Relaxed structures: Fm-3m NaBr(110) on R-3c Al2O3(0001)

4 cells of NaBr(110) on 5 of Al2O3(0001), with [1-10] along [10-10]; the film is strained by +0.8% and −1.2% in the plane and +0.5% along its normal. The learned potential PET-MAD placed the film on the substrate, for up to three pairs of terminations. DFT then relaxed up to 6 Å on each side of the interface, with the rest of the substrate held and the rest of the film rigid, and the same atoms of each slab alone.

The interface (80 Al, 36 Br, 36 Na and 120 O atoms), relaxed in r2SCAN+rVV10:
272
Lattice="0 8.2256 0 -11.8726 -4.1128 0 0 0 48" pbc="T T F"
Al -7.123 -1.37 6.565
Al -9.498 2.742 6.565
Al -4.748 2.742 6.565
Al 0.001 2.742 6.565
Al -2.374 6.855 6.565
O -11.069 -2.845 6.757
O -8.802 -1.332 6.757
O -4.053 -1.332 6.757
O -10.998 0.062 6.757
O -6.249 0.062 6.757
O -1.5 0.062 6.757
O -8.694 1.268 6.757
O -3.945 1.268 6.757
O -11.176 2.781 6.757
O -6.427 2.781 6.757
O -1.678 2.781 6.757
O -8.623 4.175 6.757
O -3.874 4.175 6.757
O -6.32 5.381 6.757
O -1.571 5.381 6.757
Al -9.498 -2.743 7.64
Al -7.123 1.37 7.64
Al -2.374 1.37 7.64
Al -4.749 5.483 7.64
Al 0 5.483 7.64
Al -9.498 0 7.903
Al -4.749 0 7.903
Al 0 0 7.903
Al -7.123 4.112 7.903
Al -2.374 4.112 7.903
O -8.02 -2.742 8.905
O -10.239 -1.463 8.903
O -5.489 -1.463 8.903
O -7.861 0.089 8.904
O -3.112 0.089 8.904
O -10.395 1.371 8.905
O -5.646 1.371 8.905
O -0.896 1.371 8.905
O -7.864 2.649 8.903
O -3.115 2.649 8.903
O -10.235 4.202 8.904
O -5.486 4.202 8.904
O -0.737 4.202 8.904
O -3.271 5.484 8.905
O -0.74 6.762 8.903
Al -7.123 -1.372 9.779
Al -9.498 2.741 9.779
Al -4.749 2.741 9.779
Al 0 2.741 9.779
Al -2.374 6.854 9.779
Al -9.498 -2.742 10.235
Al -7.124 1.371 10.235
Al -2.375 1.371 10.235
Al -4.749 5.484 10.235
Al 0 5.484 10.235
O -11.145 -2.631 11.081
O -8.578 -1.371 11.081
O -11.145 -0.111 11.081
O -6.396 -0.111 11.081
O -1.647 -0.111 11.081
O -8.771 1.482 11.081
O -4.022 1.482 11.081
O -10.953 2.742 11.081
O -6.203 2.742 11.081
O -1.454 2.742 11.081
O -8.771 4.001 11.081
O -4.022 4.001 11.081
O -6.396 5.595 11.081
O -1.647 5.595 11.081
O -3.829 6.855 11.081
Al -9.498 0 11.919
Al -4.749 0 11.919
Al 0 0 11.919
Al -7.124 4.113 11.919
Al -2.374 4.113 11.919
Al -7.124 -1.371 12.402
Al -9.498 2.742 12.402
Al -4.749 2.742 12.402
Al 0 2.742 12.402
Al -2.374 6.855 12.402
O -10.225 -1.259 13.24
O -5.476 -1.259 13.24
O -8.044 0 13.24
O -3.295 0 13.24
O -10.225 1.26 13.24
O -5.476 1.26 13.24
O -0.727 1.259 13.24
O -7.851 2.853 13.24
O -3.102 2.853 13.24
O -10.418 4.113 13.24
O -5.669 4.113 13.24
O -0.92 4.113 13.24
O -7.851 5.372 13.24
O -3.102 5.372 13.24
O -0.727 6.966 13.24
Al -9.498 -2.742 14.078
Al -7.124 1.371 14.078
Al -2.374 1.371 14.078
Al -4.749 5.484 14.078
Al 0 5.484 14.078
Al -9.498 0 14.56
Al -4.749 0 14.56
Al 0 0 14.56
Al -7.124 4.113 14.56
Al -2.374 4.113 14.56
O -10.953 -2.742 15.398
O -8.771 -1.482 15.398
O -11.145 0.111 15.398
O -6.396 0.111 15.398
O -1.647 0.111 15.398
O -8.578 1.371 15.398
O -3.829 1.371 15.398
O -11.145 2.631 15.398
O -6.396 2.63 15.398
O -1.647 2.631 15.398
O -8.771 4.224 15.398
O -4.022 4.224 15.398
O -6.203 5.484 15.398
O -1.454 5.484 15.398
O -4.022 6.743 15.398
Al -7.124 -1.371 16.237
Al -9.498 2.742 16.237
Al -4.749 2.742 16.237
Al 0 2.742 16.237
Al -2.374 6.855 16.237
Al -9.498 -2.742 16.719
Al -7.124 1.371 16.719
Al -2.374 1.371 16.719
Al -4.749 5.484 16.719
Al 0 5.484 16.719
O -7.851 -2.631 17.557
O -10.418 -1.371 17.557
O -5.669 -1.371 17.557
O -7.851 -0.111 17.557
O -3.102 -0.111 17.557
O -10.225 1.482 17.557
O -5.476 1.482 17.557
O -0.727 1.482 17.557
O -8.044 2.742 17.557
O -3.295 2.742 17.557
O -10.225 4.001 17.557
O -5.476 4.001 17.557
O -0.727 4.001 17.557
O -3.102 5.595 17.557
O -0.92 6.855 17.557
Al -9.516 0.026 18.408
Al -4.711 0.002 18.413
Al -0.004 0.005 18.417
Al -7.142 4.088 18.412
Al -2.372 4.109 18.403
Al -7.115 -1.373 18.745
Al -11.868 -1.379 18.888
Al -9.523 2.749 18.894
Al -4.746 2.746 18.883
Al -2.365 6.843 18.889
O -11.133 -2.858 19.719
O -4.023 -1.268 19.725
O -10.941 0.009 19.711
O -1.479 0.003 19.745
O -8.764 1.276 19.725
O -4.04 1.258 19.728
O -11.171 2.826 19.744
O -1.643 2.828 19.724
O -6.407 2.851 19.736
O -8.589 4.111 19.73
O -3.851 4.114 19.718
O -1.62 5.369 19.732
O -8.628 -1.301 19.804
O -6.292 -0.055 19.806
O -6.4 5.464 19.785
Al -7.154 1.413 20.746
Al -2.365 1.371 20.715
Al -4.714 5.471 20.736
Al -0.013 5.481 20.736
Al -9.522 -2.785 20.773
Al -4.737 0.012 21.042
Al -9.522 0.052 21.031
Al -7.148 4.082 21.038
Al -2.346 4.09 21.001
Al -0.032 8.206 21.035
Al -7.163 -1.358 21.286
O -10.187 -1.41 21.768
O -3.245 5.395 21.837
O -5.499 -1.416 21.865
O -7.917 0.107 21.875
O -3.164 0.117 21.889
O -0.867 1.33 21.913
O -10.397 1.352 21.905
O -5.624 1.351 21.892
O -7.866 2.693 21.94
O -3.061 2.682 21.87
O -10.324 4.196 21.875
O -5.552 4.187 21.889
O -0.77 4.174 21.907
O -7.96 5.435 21.884
O -0.78 6.801 21.962
Al -11.786 -1.399 22.331
Al -4.708 2.753 22.332
Al -2.479 6.832 22.338
Al -9.539 2.774 22.397
Na -6.118 5.472 23.749
Na -7.105 1.123 23.775
Na -2.14 1.328 23.906
Na -0.238 5.438 23.908
Br -11.339 -1.386 24.661
Br -4.575 2.72 24.745
Br -3.152 6.798 24.666
Br -9.665 2.675 24.787
Br -7.065 0.553 26.634
Br -6.993 4.913 26.553
Na -10.123 -3.386 26.728
Na -10.028 0.611 26.889
Na -4.136 0.6 26.908
Br -1.247 0.69 26.877
Na -3.962 4.797 26.871
Br -1.064 4.873 26.911
Na -7.063 2.76 28.689
Br -10.01 -1.422 28.845
Na -7.062 -1.42 28.8
Br -4.139 2.728 28.845
Na -1.132 2.744 28.841
Br -9.979 2.761 28.812
Br -4.123 -1.408 28.892
Na -1.114 6.88 28.877
Na -10.031 -3.442 30.947
Na -10.031 0.671 30.947
Br -7.062 0.671 30.947
Na -4.094 0.671 30.947
Br -1.126 0.671 30.947
Br -7.062 4.784 30.947
Na -4.094 4.784 30.947
Br -1.126 4.784 30.947
Br -10.031 -1.385 33.041
Na -7.062 -1.385 33.041
Br -4.094 -1.385 33.041
Br -10.031 2.727 33.041
Na -7.062 2.727 33.041
Br -4.094 2.727 33.041
Na -1.126 2.727 33.041
Na -1.126 6.84 33.041
Na -10.031 -3.442 35.134
Na -10.031 0.671 35.134
Br -7.062 0.671 35.134
Na -4.094 0.671 35.134
Br -1.126 0.671 35.134
Br -7.062 4.784 35.134
Na -4.094 4.784 35.134
Br -1.126 4.784 35.134
Br -10.03 -1.386 37.246
Na -7.066 -1.384 37.197
Br -4.094 -1.386 37.246
Br -10.03 2.726 37.246
Na -7.066 2.729 37.197
Br -4.094 2.726 37.246
Na -1.129 2.729 37.197
Na -1.129 6.841 37.197
Br -7.061 0.672 39.288
Br -1.124 0.672 39.288
Br -7.061 4.785 39.288
Br -1.124 4.785 39.288
Na -10.024 -3.439 39.415
Na -10.024 0.674 39.415
Na -4.088 0.674 39.415
Na -4.088 4.787 39.415
Na -7.06 -1.384 41.236
Na -7.06 2.729 41.236
Na -1.123 2.729 41.236
Na -1.123 6.842 41.236
Br -10.027 -1.386 41.458
Br -4.091 -1.386 41.458
Br -10.027 2.727 41.458
Br -4.091 2.726 41.458

The strained slab of Fm-3m NaBr(110) alone (36 Br and 36 Na atoms), relaxed in r2SCAN+rVV10:
72
Lattice="0 8.2256 0 -11.8726 -4.1128 0 0 0 30.24" pbc="T T F"
Br -10.03 -1.407 6.703
Br -4.091 -1.408 6.701
Br -10.03 2.706 6.7
Br -4.098 2.704 6.703
Na -7.064 -1.401 6.916
Na -7.068 2.709 6.92
Na -1.13 2.706 6.919
Na -1.123 6.82 6.915
Na -10.028 -3.461 8.738
Na -4.096 0.649 8.737
Na -10.03 0.652 8.742
Na -4.098 4.764 8.738
Br -1.126 0.649 8.872
Br -7.066 0.65 8.87
Br -7.065 4.768 8.87
Br -1.129 4.764 8.87
Br -10.034 -1.405 10.924
Br -4.092 -1.407 10.921
Br -10.027 2.708 10.922
Br -4.1 2.706 10.919
Na -7.062 -1.403 10.966
Na -7.054 2.709 10.972
Na -1.128 2.709 10.967
Na -1.121 6.825 10.965
Na -10.028 -3.461 13.029
Na -10.028 0.652 13.029
Br -7.06 0.652 13.029
Na -4.092 0.652 13.029
Br -1.124 0.652 13.029
Br -7.06 4.765 13.029
Na -4.092 4.765 13.029
Br -1.124 4.765 13.029
Br -10.028 -1.404 15.122
Na -7.06 -1.405 15.122
Br -4.092 -1.404 15.122
Br -10.028 2.708 15.122
Na -7.06 2.708 15.122
Br -4.092 2.708 15.122
Na -1.124 2.708 15.122
Na -1.124 6.821 15.122
Na -10.028 -3.461 17.216
Na -10.028 0.652 17.216
Br -7.06 0.652 17.216
Na -4.092 0.652 17.216
Br -1.124 0.652 17.216
Br -7.06 4.765 17.216
Na -4.092 4.765 17.216
Br -1.124 4.765 17.216
Br -10.028 -1.406 19.328
Na -7.063 -1.403 19.279
Br -4.092 -1.406 19.328
Br -10.028 2.707 19.328
Na -7.063 2.709 19.279
Br -4.092 2.707 19.328
Na -1.127 2.709 19.279
Na -1.127 6.822 19.279
Br -7.058 0.653 21.37
Br -1.122 0.653 21.37
Br -7.058 4.766 21.37
Br -1.122 4.766 21.37
Na -10.022 -3.458 21.496
Na -10.022 0.655 21.496
Na -4.086 0.655 21.496
Na -4.086 4.768 21.496
Na -7.057 -1.403 23.317
Na -7.057 2.71 23.317
Na -1.121 2.71 23.317
Na -1.121 6.822 23.317
Br -10.024 -1.405 23.54
Br -4.088 -1.405 23.54
Br -10.024 2.707 23.54
Br -4.088 2.707 23.54
